Crystal record: Y2Pt2Te (P-6m2)

This crystal was modelled from Y2Ni2Te (P-6m2; itself a constructed crystal) by replacing Ni by Pt.

How was it computed?
The geometry is from r2SCAN (500 eV cutoff) under symmetry constraints. Values from the hybrid HSE06 follow a separate relaxation.

Computing times, on virtual CPUs of a shared AMD EPYC server
Method | k-points | One run
r2SCAN | 11×11×5 | 47 s on 1 CPU
r2SCAN+rVV10 | 11×11×5 | 31 s on 1 CPU
HSE06 | 9×9×4 | 50 s on 6 CPUs
One run is the wall time to compute the 5-atom cell from scratch, at fixed geometry with those k-points, plus any analysis of its bands, orbitals and charges, which differs between methods.

A machine-learned potential finds that this structure, once disturbed, distorts and gains at least 9 meV per atom. The plasma energy is the unscreened one, from the bands' slopes on the Fermi surface, which was sampled on a fine grid of its own, and not on the k-mesh. It is not the plasmon's energy, which is shifted by transitions between bands. Among metals that have been measured, Drude fits to optical data mostly come within 10% of such values for simple and noble metals. They are up to about 40% lower for transition metals and their compounds, and lower still for strongly correlated ones. The mean over directions is a root mean square. Spin-orbit coupling can matter with Pt: in tests on metals with 5d elements, it lowered the plasma energy by 5% typically and 17% at most. The product ρλ of resistivity and mean free path follows from the Fermi surface alone, which was sampled on a fine grid of its own, and not on the k-mesh. It assumes one mean free path λ for all electrons, and gives neither ρ nor λ by itself. The smaller it is, the less resistivity a thin film's or wire's surfaces add. As a guide to real films it is rough: among metals that have been measured, fits to resistivity against thickness match it for some, and are larger for most, at times tenfold. The mean over directions is a harmonic one, and can be far from the value in any one direction: here the values in the basal plane and along c differ by a factor of up to 2.8. Spin-orbit coupling can matter with Pt: in tests on W and Pt, it raised ρλ by 10 to 25%. HSE06 tends to make a metal's bands too wide and its moments too large, so a GGA is often nearer to measurement.

What does the calculation predict?
Method | Formation energy (eV/atom) | Volume per atom (Å³) | Drude plasma energy (mean over directions), in eV | Resistivity times mean free path, ρλ (mean over directions), in 10⁻¹⁶ Ω m²
r2SCAN | −1.275 | 25.81 | 3.17 | 14.3
HSE06 | −1.290 | 25.80 | n/a | n/a

It has no band gap in r2SCAN, and the states at the Fermi level are mainly Y d and Pt d. It has none in HSE06 either.

What is known of its stability?
At 0 K, PBEsol in a DFT program finds it unstable against strain.

Where are the atoms?
{"space_group": "P-6m2 (No. 187)", "abc_angstrom": [4.418, 4.418, 7.635], "angles": [90, 90, 120], "sites": [["Pt", "1a", 0, 0, 0], ["Pt", "1c", 0.3333, 0.6667, 0], ["Y", "2i", 0.6667, 0.3333, 0.2269], ["Te", "1b", 0, 0, 0.5]]}